Relaxed surfaces of La10N5Al2 (P4/mmm)

Miller indices refer to the conventional cell with roughly a = 5.2 Å, c = 15.4 Å. A slab's termination, or an adsorbate's site, needn't be the most stable one. Unless it was free, the lattice is the bulk crystal's, which may come from another functional.

A (001) slab with La4 beyond the crystal's formula (Al4La24N10), relaxed in r2SCAN:
38
Lattice="7.3209 0 0 0 7.3209 0 0 0 31.1047" pbc="T T F"
La 0.461 0 7.313
La 3.199 3.66 7.313
N 1.83 1.83 7.872
N 1.83 5.491 7.872
La 3.794 0 8.082
La 7.187 3.66 8.082
N 3.706 0 10.415
N 7.275 3.66 10.415
La 1.83 1.83 10.471
La 1.83 5.491 10.471
La 5.491 1.83 10.669
La 5.491 5.491 10.669
Al 0.035 0 13.04
Al 3.625 3.66 13.04
La 3.535 0 13.063
La 0.126 3.66 13.063
La 5.491 1.83 15.487
La 5.491 5.491 15.487
N 3.66 0 15.552
La 1.83 1.83 15.617
N 0 3.66 15.552
La 1.83 5.491 15.617
La 3.786 0 18.042
La 7.195 3.66 18.042
Al 7.286 0 18.065
Al 3.695 3.66 18.065
La 1.83 1.83 20.436
La 1.83 5.491 20.436
La 5.491 1.83 20.634
La 5.491 5.491 20.634
N 3.615 0 20.689
N 0.046 3.66 20.689
La 3.527 0 23.023
La 0.134 3.66 23.023
N 5.491 1.83 23.232
N 5.491 5.491 23.232
La 6.86 0 23.792
La 4.121 3.66 23.792

A (001) slab with La12N6 beyond the crystal's formula (Al4La32N16), relaxed in r2SCAN:
52
Lattice="7.3209 0 0 0 7.3209 0 0 0 36.4605" pbc="T T F"
La 1.922 1.739 8.033
La 5.399 1.739 8.033
La 1.922 5.582 8.033
La 5.399 5.582 8.033
N 3.66 0 8.064
N 1.832 1.828 10.396
N 5.489 1.828 10.396
N 1.832 5.492 10.396
N 5.489 5.492 10.396
La 0 0 10.495
La 0 3.66 10.545
La 3.66 3.66 10.495
La 3.66 0 10.667
N 0 3.66 13.085
N 3.66 0 13.233
La 1.822 1.838 13.151
La 5.499 1.838 13.151
La 1.822 5.483 13.151
La 5.499 5.483 13.151
La 3.66 0 15.689
La 0 3.66 15.682
Al 0 0 15.751
Al 3.66 3.66 15.751
N 3.66 0 18.23
La 1.828 1.832 18.23
La 5.493 1.832 18.23
N 0 3.66 18.23
La 1.828 5.489 18.23
La 5.493 5.489 18.23
Al 0 0 20.709
Al 3.66 3.66 20.709
La 3.66 0 20.771
La 0 3.66 20.779
N 3.66 0 23.227
La 1.822 1.838 23.31
La 5.499 1.838 23.31
La 1.822 5.483 23.31
La 5.499 5.483 23.31
N 0 3.66 23.375
La 3.66 0 25.794
La 0 3.66 25.916
La 0 0 25.966
La 3.66 3.66 25.966
N 1.832 1.828 26.064
N 5.489 1.828 26.064
N 1.832 5.492 26.064
N 5.489 5.492 26.064
N 3.66 0 28.396
La 1.922 1.739 28.428
La 5.399 1.739 28.428
La 1.922 5.582 28.428
La 5.399 5.582 28.428

A (001) slab with La2N2 beyond the crystal's formula (Al2La12N7), relaxed in r2SCAN:
21
Lattice="5.1766 0 0 0 5.1766 0 0 0 31.1047" pbc="T T F"
La 0 0 7.61
La 2.588 2.588 7.874
N 2.588 0 8.053
N 0 2.588 8.053
N 2.588 2.588 10.351
La 2.588 0 10.464
La 0 2.588 10.464
Al 0 0 13.105
La 2.588 2.588 13.054
La 2.588 0 15.552
La 0 2.588 15.552
N 2.588 2.588 15.552
Al 0 0 18
La 2.588 2.588 18.051
La 2.588 0 20.641
La 0 2.588 20.641
N 2.588 2.588 20.754
N 2.588 0 23.052
N 0 2.588 23.052
La 2.588 2.588 23.231
La 0 0 23.494

A (001) slab with La4N2 beyond the crystal's formula (Al4La24N12), relaxed in r2SCAN:
40
Lattice="7.3209 0 0 0 7.3209 0 0 0 31.1047" pbc="T T F"
La 0.17 0.17 7.509
La 3.49 3.49 7.509
N 1.83 1.83 7.987
N 5.491 1.83 7.981
La 7.27 3.711 7.955
N 1.83 5.491 7.981
La 3.711 7.27 7.955
La 5.491 1.83 10.431
N 7.302 3.679 10.357
La 1.83 5.491 10.431
N 3.679 7.302 10.357
La 1.83 1.83 10.559
La 5.491 5.491 10.72
Al 0.025 0.025 13.064
La 3.621 0.039 13.067
La 0.039 3.621 13.067
Al 3.635 3.635 13.064
La 5.491 5.491 15.51
N 3.66 0 15.552
La 1.83 1.83 15.595
La 5.491 1.83 15.552
N 0 3.66 15.552
La 1.83 5.491 15.552
Al 3.686 3.686 18.04
La 7.282 3.699 18.038
La 3.699 7.282 18.038
Al 7.296 7.296 18.04
La 1.83 1.83 20.385
La 5.491 5.491 20.546
N 3.641 0.019 20.747
La 5.491 1.83 20.673
N 0.019 3.641 20.747
La 1.83 5.491 20.673
La 3.61 0.051 23.149
N 5.491 1.83 23.124
La 0.051 3.61 23.149
N 1.83 5.491 23.124
N 5.491 5.491 23.117
La 3.831 3.831 23.595
La 7.151 7.151 23.595
